Relaxed structures from a DFT study of interstitial H near the interface of SiO2 on the polar faces of GaN

They can include metastable forms and reference structures, such as a clean host or a free molecule. Learned potentials proposed many of the starting structures, and made any amorphous part.

A periodic cell (Ga79H7N75O73Si33, net moment 1 μB), relaxed in r2SCAN:
267
Lattice="11.4786 0 0 -0.4415 11.4701 0 0.483 -0.349 25.1699" pbc="T T T"
N 2.239 8.87 0.356
N 8.439 7.216 0.502
N 4.586 11.188 0.523
N 9.371 4.196 0.687
N 6.237 4.902 0.737
N 3.216 5.762 0.706
N 0.102 6.497 0.689
N 5.373 8.051 0.677
N 1.873 0.478 0.812
N 1.002 3.487 0.831
N 10.68 9.577 0.806
N 7.702 10.365 0.826
N 10.301 1.2 0.888
N 7.19 1.942 0.875
N 4.093 2.754 0.935
Ga 3.993 9.437 0.997
Ga 1.862 7.08 1.234
Ga 10.242 7.748 1.236
Ga 3.697 0.919 1.316
Ga 11.114 4.754 1.345
Ga 8.007 5.441 1.259
Ga 7.176 8.562 1.303
Ga 0.992 10.115 1.291
Ga 6.744 0.129 1.355
Ga 8.969 2.444 1.426
Ga 2.75 4.021 1.425
Ga 4.99 6.228 1.352
Ga 0.551 1.72 1.481
Ga 5.866 3.196 1.499
Ga 9.435 10.905 1.484
H 4.536 8.676 3.005
N 3.901 9.468 3.034
N 1.905 7.051 3.221
N 10.275 7.78 3.224
N 6.746 0.107 3.314
N 3.664 0.905 3.297
N 11.146 4.727 3.302
N 8.062 5.491 3.252
N 5.002 6.241 3.311
N 7.225 8.525 3.272
N 0.983 10.091 3.25
N 0.576 1.687 3.398
N 8.946 2.436 3.374
N 5.861 3.165 3.411
N 2.767 3.993 3.355
N 9.4 10.851 3.403
Ga 0.131 6.516 3.902
Ga 8.583 7.235 3.943
Ga 2.266 8.822 3.917
Ga 10.724 9.554 3.947
Ga 4.54 11.123 3.941
Ga 1.9 0.388 3.956
Ga 10.287 1.173 4.022
Ga 7.193 1.886 4.004
Ga 4.07 2.683 3.999
Ga 0.998 3.478 3.993
Ga 9.385 4.23 3.966
Ga 6.341 4.925 3.986
Ga 3.21 5.777 3.962
Ga 7.633 10.324 3.985
Ga 5.76 7.744 4.157
N 1.897 0.372 5.9
N 7.176 1.899 5.931
N 4.08 2.681 5.939
N 1 3.454 5.917
N 9.376 4.234 5.908
N 6.31 4.986 5.923
N 3.238 5.754 5.894
N 0.137 6.513 5.864
N 8.514 7.265 5.897
N 2.357 8.818 5.856
N 10.751 9.548 5.89
N 7.639 10.309 5.924
N 4.549 11.07 5.884
N 10.29 1.155 5.958
N 5.463 8.012 5.969
Ga 8.942 2.439 6.547
Ga 11.154 4.722 6.542
Ga 1.914 7.031 6.518
Ga 6.754 0.114 6.581
Ga 3.653 0.877 6.561
Ga 0.599 1.663 6.573
Ga 5.86 3.193 6.57
Ga 2.75 3.978 6.568
Ga 8.062 5.493 6.612
Ga 4.978 6.218 6.643
Ga 10.287 7.782 6.552
Ga 7.238 8.55 6.645
Ga 4.109 9.305 6.571
Ga 1.022 10.073 6.583
Ga 9.424 10.814 6.559
N 1.941 7.033 8.43
N 6.767 0.117 8.517
N 3.653 0.876 8.496
N 0.612 1.652 8.518
N 8.926 2.438 8.464
N 5.849 3.212 8.503
N 2.724 3.99 8.497
N 11.148 4.701 8.474
N 10.27 7.782 8.491
N 4.139 9.292 8.505
N 1.03 10.072 8.54
N 9.445 10.795 8.495
N 8.037 5.494 8.562
N 4.993 6.252 8.564
N 7.209 8.542 8.565
Ga 10.275 1.157 9.03
Ga 0.174 6.509 9.015
Ga 7.166 1.925 9.145
Ga 4.054 2.701 9.075
Ga 9.38 4.203 9.146
Ga 1.917 0.375 9.236
Ga 0.981 3.441 9.201
Ga 3.214 5.754 9.202
Ga 8.521 7.267 9.231
Ga 2.371 8.786 9.182
Ga 10.764 9.527 9.223
Ga 7.683 10.333 9.19
Ga 4.546 11.084 9.167
Ga 6.269 4.966 9.273
Ga 5.447 8.03 9.266
N 10.238 1.166 10.901
N 0.232 6.501 10.874
N 3.989 2.74 10.952
N 7.137 1.944 11.081
N 9.364 4.19 11.077
N 3.231 5.743 11.114
N 2.395 8.781 11.085
N 7.747 10.354 11.123
N 4.548 11.127 11.096
N 0.904 3.41 11.213
N 8.526 7.252 11.194
N 5.498 8.028 11.216
N 10.798 9.474 11.248
N 1.932 0.386 11.277
N 6.222 4.934 11.269
Ga 11.115 4.828 11.618
Ga 6.783 0.138 11.693
Ga 3.769 1.007 11.722
Ga 0.441 1.547 11.717
Ga 8.926 2.397 11.679
Ga 5.724 3.098 11.739
Ga 10.365 7.583 11.683
Ga 9.542 10.887 11.695
Ga 2.726 3.982 11.805
Ga 8.022 5.434 11.784
Ga 1.913 7.009 11.789
Ga 7.253 8.6 11.887
Ga 4.132 9.328 11.887
Ga 1.131 9.997 11.911
Ga 4.923 6.281 11.962
O 10.645 6.023 13.072
O 10.963 0.32 13.197
O 4.895 2.05 13.211
H 2.716 3.912 13.328
H 1.687 6.908 13.295
O 8.97 2.01 13.449
O 6.708 -0.085 13.454
O 8.189 5.295 13.574
O 7.42 8.964 13.673
O 1.417 9.75 13.681
O 4.79 6.376 13.793
Si 9.834 0.927 14.27
Si 9.611 5.574 14.256
Si 7.083 10.379 14.399
Si 4.969 2.423 14.812
O 8.512 11.125 14.783
O 6.066 3.638 14.884
Si 2.37 9.498 14.941
O 10.137 4.254 15.001
O 3.135 8.074 14.972
O 3.514 10.664 14.982
Si 3.925 6.675 15.124
O 3.517 2.906 15.335
O 2.817 5.481 15.327
O 9.622 6.835 15.277
O 10.593 1.675 15.488
O 5.438 1.201 15.75
O 0.985 3.498 15.692
O 6.09 10.238 15.691
Si 2.499 4.016 15.926
Si 10.899 3.201 15.952
O 7.375 5.835 16.045
Si 4.731 11.081 15.969
Si 6.783 4.308 16.174
O 1.511 9.594 16.303
Si 8.518 6.948 16.439
O 4.791 6.774 16.539
O 7.91 3.288 16.717
O 8.168 8.522 16.659
O 10.467 9.899 16.855
O 5.632 4.433 17.318
O 10.36 3.343 17.495
O 2.639 4.097 17.515
Si 0.465 9.618 17.495
Si 8.99 9.661 17.485
O 4.245 10.809 17.492
O 8.065 10.974 17.693
Si 5.27 5.929 17.855
O 9.118 6.48 17.871
Si 8.827 3.201 18.059
O 0.489 8.194 18.296
O 0.877 10.821 18.525
O 6.598 6.429 18.695
O 8.577 1.82 18.848
Si 2.737 4.876 18.904
O 4.06 5.819 18.92
Si 4.862 -0.157 19.014
Si 7.986 0.327 19.005
O 9.351 9.203 19.009
O 8.363 4.366 19.1
Si 8.133 5.974 19.059
O 6.396 0.316 19.172
O 1.445 5.819 19.161
O 3.954 1.17 19.269
Si 0.974 7.312 19.564
O 2.862 3.678 19.965
O 4.011 10.065 19.999
Si 1.165 -0.122 20.052
O 2.254 8.053 20.218
O 1.615 1.416 20.291
Si 3.093 2.118 20.273
Si 9.41 10.109 20.356
O 8.12 11.075 20.35
O 8.59 6.626 20.461
O 10.668 11.116 20.489
O 11.227 7.134 20.638
Si 2.847 9.389 20.91
O 1.656 10.474 21.039
Si 9.768 7.37 21.283
O 9.476 8.955 21.476
O 3.938 2.22 21.65
O 5.352 0.069 22.272
O 3.21 8.945 22.446
Si 4.817 1.494 22.768
O 9.665 6.758 22.816
O 5.701 8.987 23.418
O 4.904 4.462 23.504
O 11.056 4.579 23.522
O 1.056 7.661 23.453
O 6.038 2.239 23.552
O 9.749 2.227 23.61
O 8.354 4.428 23.625
O 2.314 5.068 23.553
O 6.965 6.57 23.642
O 1.102 1.228 23.714
Si 2.212 8.726 23.719
Ga 5.623 10.749 23.709
O 7.813 -0.236 23.762
O 4.282 6.911 23.771
O 8.302 8.635 23.818
O 1.573 10.225 23.828
O 9.922 10.645 23.82
O 3.687 1.027 23.909
Ga 6.595 4.006 23.946
Ga 0.735 5.91 23.89
Si 8.526 7.049 23.924
Si 9.78 3.768 24.031
Ga 10.842 0.898 24.081
Si 3.769 5.394 24.073
Si 5.73 7.569 24.061
Si 2.287 0.296 24.219
Si 8.45 10.168 24.222
H 7.654 1.562 25.018
H 1.495 3.084 24.977
H 11.1 9.353 24.96
H 4.654 2.432 25.089

A periodic cell (Ga79H7N75O73Si33, charge -1), relaxed in r2SCAN:
267
Lattice="11.4786 0 0 -0.4415 11.4701 0 0.483 -0.349 25.1699" pbc="T T T"
N 2.288 8.863 0.401
N 8.441 7.215 0.509
N 4.596 11.148 0.563
N 9.375 4.188 0.678
N 6.255 4.875 0.706
N 3.214 5.746 0.679
N 0.085 6.484 0.673
N 5.4 8.026 0.653
N 1.885 0.461 0.847
N 10.711 9.572 0.836
N 7.715 10.359 0.841
N 10.314 1.195 0.915
N 7.196 1.933 0.892
N 1.013 3.479 0.857
N 4.097 2.744 0.964
Ga 1.853 7.067 1.227
Ga 4.066 9.379 1.178
Ga 3.715 0.901 1.348
Ga 8.009 5.437 1.261
Ga 5 6.203 1.331
Ga 10.239 7.743 1.254
Ga 7.167 8.554 1.348
Ga 6.752 0.122 1.384
Ga 8.973 2.442 1.437
Ga 11.115 4.747 1.353
Ga 1.036 10.085 1.351
Ga 0.568 1.712 1.511
Ga 5.874 3.195 1.517
Ga 2.762 4.032 1.462
Ga 9.449 10.892 1.505
N 4.095 9.412 3.126
N 8.069 5.494 3.248
N 5.036 6.206 3.237
N 1.811 7.037 3.165
N 10.219 7.785 3.241
N 6.758 0.134 3.342
N 3.669 0.926 3.329
N 11.135 4.719 3.311
N 7.136 8.533 3.295
N 1.042 10.053 3.304
N 0.587 1.684 3.429
N 8.951 2.441 3.389
N 5.87 3.184 3.432
N 2.77 4.033 3.389
N 9.411 10.844 3.426
Ga 0.095 6.527 3.88
Ga 8.472 7.274 3.932
Ga 5.282 8.026 3.946
Ga 10.754 9.54 3.948
Ga 4.538 11.105 3.935
Ga 1.915 0.367 3.967
Ga 10.288 1.172 4.024
Ga 7.19 1.903 4.008
Ga 4.071 2.715 4
Ga 1.012 3.494 3.995
Ga 9.375 4.243 3.961
Ga 6.322 4.992 3.96
Ga 3.236 5.894 3.969
Ga 2.426 8.744 3.951
Ga 7.617 10.302 3.971
H 3.65 7.58 4.585
N 1.886 0.394 5.928
N 7.17 1.917 5.949
N 0.988 3.464 5.933
N 9.368 4.248 5.918
N 6.301 5.005 5.921
N 3.218 5.725 5.944
N 0.13 6.527 5.869
N 8.511 7.278 5.904
N 10.734 9.565 5.908
N 7.633 10.33 5.933
N 4.54 11.085 5.915
N 10.28 1.168 5.975
N 4.075 2.688 5.958
N 5.468 8.063 5.955
N 2.309 8.868 5.955
Ga 3.65 0.887 6.548
Ga 8.934 2.456 6.537
Ga 5.852 3.222 6.549
Ga 11.148 4.741 6.525
Ga 1.917 7.046 6.503
Ga 10.275 7.791 6.529
Ga 9.406 10.825 6.543
Ga 6.746 0.126 6.561
Ga 0.587 1.68 6.562
Ga 2.744 3.981 6.567
Ga 8.047 5.514 6.585
Ga 4.976 6.28 6.569
Ga 7.205 8.553 6.586
Ga 4.105 9.3 6.57
Ga 0.994 10.1 6.591
N 1.927 7.042 8.444
N 6.761 0.136 8.529
N 3.64 0.897 8.512
N 0.601 1.669 8.529
N 8.919 2.452 8.471
N 5.842 3.226 8.506
N 2.713 3.998 8.517
N 11.138 4.716 8.479
N 4.989 6.267 8.548
N 10.263 7.796 8.496
N 9.429 10.812 8.503
N 8.031 5.508 8.56
N 7.208 8.558 8.561
N 4.126 9.314 8.564
N 1.003 10.1 8.579
Ga 10.265 1.172 9.018
Ga 0.16 6.52 9.002
Ga 7.161 1.945 9.129
Ga 4.049 2.722 9.066
Ga 9.37 4.22 9.127
Ga 2.328 8.796 9.137
Ga 4.543 11.128 9.125
Ga 1.903 0.399 9.229
Ga 0.971 3.459 9.186
Ga 6.263 4.982 9.238
Ga 3.212 5.768 9.175
Ga 8.515 7.28 9.203
Ga 5.463 8.024 9.201
Ga 10.739 9.543 9.21
Ga 7.671 10.342 9.175
N 10.232 1.181 10.902
N 0.221 6.519 10.872
N 3.988 2.754 10.955
N 7.125 1.952 11.085
N 9.354 4.203 11.073
N 3.225 5.762 11.107
N 2.369 8.796 11.096
N 7.738 10.367 11.129
N 4.533 11.149 11.118
N 0.899 3.429 11.218
N 8.51 7.265 11.19
N 5.486 8.047 11.237
N 1.926 0.406 11.298
N 6.216 4.952 11.26
N 10.787 9.485 11.26
Ga 4.126 9.335 11.47
Ga 11.104 4.84 11.605
Ga 6.795 0.158 11.705
Ga 3.745 1.043 11.74
Ga 0.434 1.576 11.702
Ga 8.92 2.413 11.669
Ga 5.72 3.117 11.724
Ga 10.349 7.596 11.67
Ga 9.535 10.905 11.686
Ga 2.718 3.997 11.794
Ga 8.016 5.445 11.772
Ga 1.893 6.997 11.787
Ga 7.269 8.616 11.891
Ga 1.094 10.031 11.917
Ga 4.913 6.265 11.957
O 10.639 6.028 13.068
O 10.952 0.318 13.2
O 4.885 2.044 13.215
H 2.728 3.935 13.32
H 1.682 6.932 13.297
O 8.94 1.997 13.44
O 6.648 -0.149 13.453
O 8.182 5.301 13.567
O 7.402 8.943 13.69
O 1.465 9.768 13.669
O 4.807 6.364 13.79
Si 9.604 5.575 14.246
Si 9.821 0.928 14.26
Si 7.071 10.363 14.408
Si 4.962 2.425 14.813
O 8.492 11.127 14.769
O 6.063 3.636 14.88
O 3.181 8.085 14.909
Si 2.388 9.495 14.943
O 10.128 4.251 14.988
O 3.541 10.653 14.966
Si 3.94 6.672 15.117
O 3.513 2.916 15.34
O 2.817 5.492 15.326
O 9.624 6.831 15.274
O 10.582 1.679 15.476
O 0.98 3.506 15.684
O 6.098 10.239 15.716
O 5.433 1.203 15.753
Si 10.893 3.204 15.943
Si 2.493 4.027 15.929
O 7.375 5.838 16.038
Si 4.736 11.083 15.982
Si 6.783 4.31 16.169
O 1.537 9.552 16.305
Si 8.523 6.945 16.438
O 4.794 6.781 16.536
O 7.908 3.29 16.711
O 8.183 8.521 16.657
O 10.497 9.869 16.852
O 5.629 4.439 17.308
O 10.357 3.345 17.485
O 2.626 4.113 17.516
Si 0.491 9.59 17.507
Si 9.017 9.651 17.486
O 4.229 10.803 17.491
O 8.108 10.977 17.679
Si 5.276 5.934 17.855
O 9.123 6.471 17.866
Si 8.824 3.201 18.056
O 0.515 8.17 18.308
O 0.908 10.801 18.519
O 6.608 6.432 18.686
O 8.574 1.818 18.836
Si 2.75 4.868 18.92
O 4.067 5.821 18.916
Si 4.873 -0.179 19.023
Si 8.007 0.315 18.995
O 9.368 9.193 19.007
O 6.416 0.277 19.14
O 8.36 4.366 19.094
Si 8.143 5.976 19.064
O 1.461 5.805 19.196
O 3.985 1.158 19.275
Si 0.991 7.301 19.598
O 2.906 3.659 19.958
O 4.026 10.045 20.002
Si 1.19 -0.134 20.05
O 2.27 8.049 20.238
O 1.635 1.408 20.267
Si 3.12 2.098 20.287
O 8.142 11.071 20.337
Si 9.43 10.101 20.358
O 8.605 6.629 20.457
O 10.688 11.107 20.465
O 11.234 7.126 20.65
Si 2.87 9.38 20.944
O 1.678 10.471 21.04
Si 9.777 7.362 21.308
O 9.496 8.951 21.473
O 3.947 2.184 21.665
O 5.348 0.034 22.311
O 3.238 8.943 22.466
Si 4.827 1.466 22.8
O 9.666 6.754 22.827
O 5.737 8.964 23.37
O 4.919 4.461 23.475
O 11.059 4.573 23.497
O 2.324 5.055 23.518
O 1.112 7.648 23.473
O 6.047 2.227 23.553
O 9.78 2.214 23.603
O 8.363 4.394 23.585
O 6.981 6.567 23.629
O 1.121 1.2 23.733
O 7.802 -0.249 23.779
O 4.287 6.904 23.758
O 8.328 8.642 23.813
Si 2.267 8.71 23.774
O 1.614 10.209 23.846
Ga 5.611 10.705 23.764
O 9.922 10.65 23.828
O 3.694 1.024 23.94
Ga 6.605 3.994 23.948
Ga 0.748 5.893 23.898
Si 8.527 7.059 23.944
Si 9.789 3.758 24.022
Ga 10.859 0.892 24.117
Si 3.776 5.381 24.059
Si 5.737 7.564 24.058
Si 8.452 10.171 24.245
Si 2.304 0.276 24.26
H 7.653 1.552 25.036
H 1.516 3.071 25.004
H 11.148 9.35 24.99
H 4.646 2.428 25.119

A periodic cell (Ga79H7N75O73Si33, charge -1), relaxed in r2SCAN:
267
Lattice="11.4786 0 0 -0.4415 11.4701 0 0.483 -0.349 25.1699" pbc="T T T"
N 2.265 8.777 0.322
N 8.458 7.222 0.524
N 4.667 11.157 0.528
N 9.373 4.202 0.705
N 3.224 5.728 0.72
N 0.1 6.5 0.712
N 5.383 8.052 0.703
N 1.829 0.537 0.787
N 6.234 4.89 0.756
N 7.745 10.369 0.841
N 10.302 1.212 0.907
N 7.201 1.95 0.899
N 0.999 3.503 0.852
N 10.765 9.592 0.864
N 4.091 2.68 0.991
Ga 1.876 7.069 1.23
Ga 3.987 9.445 1.231
Ga 8.003 5.448 1.27
Ga 10.263 7.775 1.262
Ga 7.175 8.573 1.33
Ga 1.147 10.13 1.347
Ga 6.774 0.129 1.371
Ga 3.688 0.793 1.373
Ga 8.971 2.451 1.44
Ga 2.769 3.986 1.437
Ga 11.113 4.766 1.361
Ga 4.99 6.235 1.373
Ga 0.549 1.736 1.495
Ga 5.854 3.182 1.522
Ga 9.485 10.899 1.496
H 2.806 10.511 1.923
N 1.901 7.064 3.237
N 6.748 0.126 3.343
N 11.146 4.737 3.325
N 8.058 5.5 3.265
N 4.994 6.253 3.323
N 10.25 7.782 3.258
N 7.202 8.539 3.289
N 4.146 9.28 3.304
N 0.985 10.071 3.345
N 3.68 0.916 3.382
N 0.581 1.688 3.424
N 8.95 2.447 3.398
N 5.867 3.194 3.444
N 2.765 3.991 3.377
N 9.41 10.857 3.427
Ga 3.215 5.788 3.939
Ga 0.129 6.539 3.897
Ga 8.512 7.264 3.936
Ga 2.362 8.837 3.93
Ga 1.91 0.378 3.973
Ga 10.288 1.177 4.024
Ga 7.186 1.901 4.006
Ga 4.082 2.691 4.011
Ga 1 3.484 3.995
Ga 9.376 4.249 3.964
Ga 6.315 4.995 3.978
Ga 5.438 8.036 3.953
Ga 10.728 9.547 3.963
Ga 7.63 10.322 3.968
Ga 4.538 11.071 3.965
N 1.892 0.386 5.939
N 0.998 3.465 5.935
N 9.373 4.246 5.923
N 6.307 4.998 5.936
N 3.231 5.767 5.899
N 0.131 6.524 5.883
N 8.509 7.274 5.911
N 5.441 8.037 5.934
N 2.352 8.828 5.912
N 10.737 9.556 5.927
N 7.634 10.322 5.936
N 4.549 11.091 5.946
N 10.286 1.165 5.98
N 7.175 1.914 5.952
N 4.079 2.701 5.972
Ga 8.939 2.452 6.538
Ga 11.15 4.735 6.529
Ga 1.91 7.04 6.507
Ga 10.272 7.787 6.542
Ga 6.756 0.127 6.572
Ga 3.653 0.894 6.555
Ga 0.594 1.675 6.568
Ga 5.861 3.214 6.559
Ga 2.751 4 6.556
Ga 8.054 5.508 6.593
Ga 4.986 6.264 6.579
Ga 7.197 8.545 6.581
Ga 4.118 9.306 6.571
Ga 1.014 10.079 6.572
Ga 9.411 10.821 6.551
N 1.931 7.038 8.443
N 6.769 0.132 8.538
N 3.645 0.897 8.518
N 0.606 1.666 8.534
N 8.923 2.449 8.473
N 5.848 3.221 8.514
N 2.719 4.007 8.505
N 11.142 4.711 8.482
N 10.265 7.79 8.504
N 9.434 10.808 8.509
N 8.034 5.503 8.567
N 4.99 6.262 8.55
N 7.204 8.551 8.554
N 4.131 9.307 8.56
N 1.017 10.086 8.562
Ga 10.269 1.169 9.021
Ga 0.163 6.515 9.005
Ga 7.167 1.941 9.136
Ga 4.051 2.723 9.064
Ga 9.375 4.214 9.132
Ga 2.337 8.789 9.143
Ga 4.547 11.125 9.125
Ga 1.909 0.39 9.224
Ga 0.979 3.457 9.185
Ga 6.267 4.976 9.244
Ga 3.216 5.767 9.184
Ga 8.515 7.276 9.206
Ga 5.463 8.019 9.208
Ga 10.748 9.538 9.206
Ga 7.676 10.336 9.177
N 10.235 1.179 10.904
N 0.227 6.515 10.875
N 3.988 2.754 10.953
N 7.128 1.949 11.09
N 9.358 4.198 11.077
N 3.228 5.76 11.112
N 2.374 8.791 11.099
N 7.742 10.36 11.129
N 4.537 11.144 11.116
N 0.904 3.426 11.216
N 8.512 7.261 11.19
N 5.488 8.042 11.238
N 1.929 0.399 11.294
N 6.217 4.948 11.264
N 10.792 9.48 11.255
Ga 4.13 9.333 11.479
Ga 11.107 4.836 11.609
Ga 6.799 0.152 11.706
Ga 3.748 1.04 11.738
Ga 0.439 1.571 11.7
Ga 8.923 2.409 11.674
Ga 5.721 3.112 11.727
Ga 10.352 7.592 11.671
Ga 9.54 10.9 11.686
Ga 2.721 3.993 11.798
Ga 8.019 5.44 11.774
Ga 1.895 6.993 11.793
Ga 7.273 8.61 11.893
Ga 1.096 10.026 11.918
Ga 4.915 6.261 11.964
O 10.637 6.026 13.068
O 10.954 0.31 13.199
O 4.884 2.032 13.21
H 2.733 3.93 13.323
H 1.681 6.926 13.302
O 8.938 1.984 13.441
O 6.647 -0.167 13.45
O 8.182 5.292 13.567
O 7.406 8.929 13.69
O 1.459 9.755 13.668
O 4.8 6.365 13.794
Si 9.604 5.568 14.248
Si 9.821 0.917 14.261
Si 7.072 10.348 14.408
Si 4.96 2.411 14.811
O 8.492 11.114 14.764
O 6.057 3.626 14.875
O 3.163 8.071 14.918
Si 2.381 9.488 14.945
O 10.132 4.24 14.98
O 3.543 10.637 14.952
Si 3.929 6.662 15.123
O 3.507 2.897 15.331
O 2.813 5.475 15.321
O 9.62 6.82 15.278
O 10.579 1.668 15.478
O 5.431 1.188 15.747
O 0.977 3.49 15.684
O 6.096 10.224 15.712
Si 10.889 3.193 15.944
Si 2.491 4.009 15.927
O 7.363 5.835 16.03
Si 4.733 11.066 15.975
Si 6.775 4.306 16.164
O 1.529 9.564 16.304
Si 8.514 6.937 16.438
O 4.78 6.771 16.541
O 7.904 3.289 16.704
O 8.178 8.515 16.654
O 10.488 9.871 16.841
O 5.62 4.429 17.301
O 10.348 3.338 17.483
O 2.631 4.091 17.511
Si 0.478 9.584 17.503
Si 9.011 9.648 17.482
O 4.223 10.779 17.48
O 8.097 10.97 17.672
Si 5.262 5.919 17.858
O 9.109 6.461 17.865
Si 8.814 3.194 18.053
O 0.493 8.149 18.277
O 0.892 10.785 18.526
O 6.594 6.419 18.685
O 8.559 1.809 18.827
Si 2.734 4.849 18.916
O 4.053 5.801 18.918
Si 4.859 -0.195 19.013
Si 7.994 0.305 18.989
O 9.369 9.194 19.002
O 6.403 0.262 19.131
O 8.35 4.356 19.093
Si 8.13 5.966 19.065
O 3.97 1.145 19.238
O 1.438 5.784 19.17
Si 0.971 7.284 19.57
O 2.879 3.64 19.955
O 4.009 10.034 19.995
Si 1.185 -0.154 20.063
O 2.261 8.029 20.186
O 1.652 1.379 20.289
Si 3.131 2.082 20.278
O 8.132 11.063 20.331
Si 9.423 10.098 20.357
O 8.589 6.624 20.454
O 10.678 11.107 20.471
O 11.216 7.117 20.626
Si 2.857 9.343 20.927
O 1.66 10.426 21.039
Si 9.767 7.354 21.304
O 9.485 8.944 21.469
O 4.017 2.185 21.616
O 5.364 0.027 22.32
O 3.219 8.866 22.434
Si 4.853 1.469 22.79
O 9.651 6.739 22.817
O 1.033 7.671 23.43
O 5.744 8.956 23.378
O 6.082 2.221 23.548
O 4.891 4.411 23.519
O 11.056 4.593 23.54
O 1.103 1.2 23.641
O 9.774 2.232 23.62
O 8.354 4.411 23.637
O 2.318 5.082 23.561
O 7.853 -0.253 23.743
O 6.98 6.569 23.682
Si 2.239 8.687 23.749
O 4.32 6.873 23.774
O 8.348 8.637 23.824
O 1.672 10.221 23.824
O 9.962 10.642 23.838
Ga 5.656 10.704 23.762
O 3.681 1.073 23.898
Ga 0.74 5.926 23.918
Si 9.786 3.771 24.05
Ga 6.592 3.992 23.978
Si 8.533 7.052 23.955
Ga 10.862 0.9 24.101
Si 3.779 5.374 24.093
Si 5.737 7.575 24.101
Si 2.295 0.308 24.213
Si 8.486 10.169 24.24
H 7.655 1.568 25.042
H 1.495 3.099 24.998
H 11.204 9.363 25.017
H 4.628 2.331 25.144
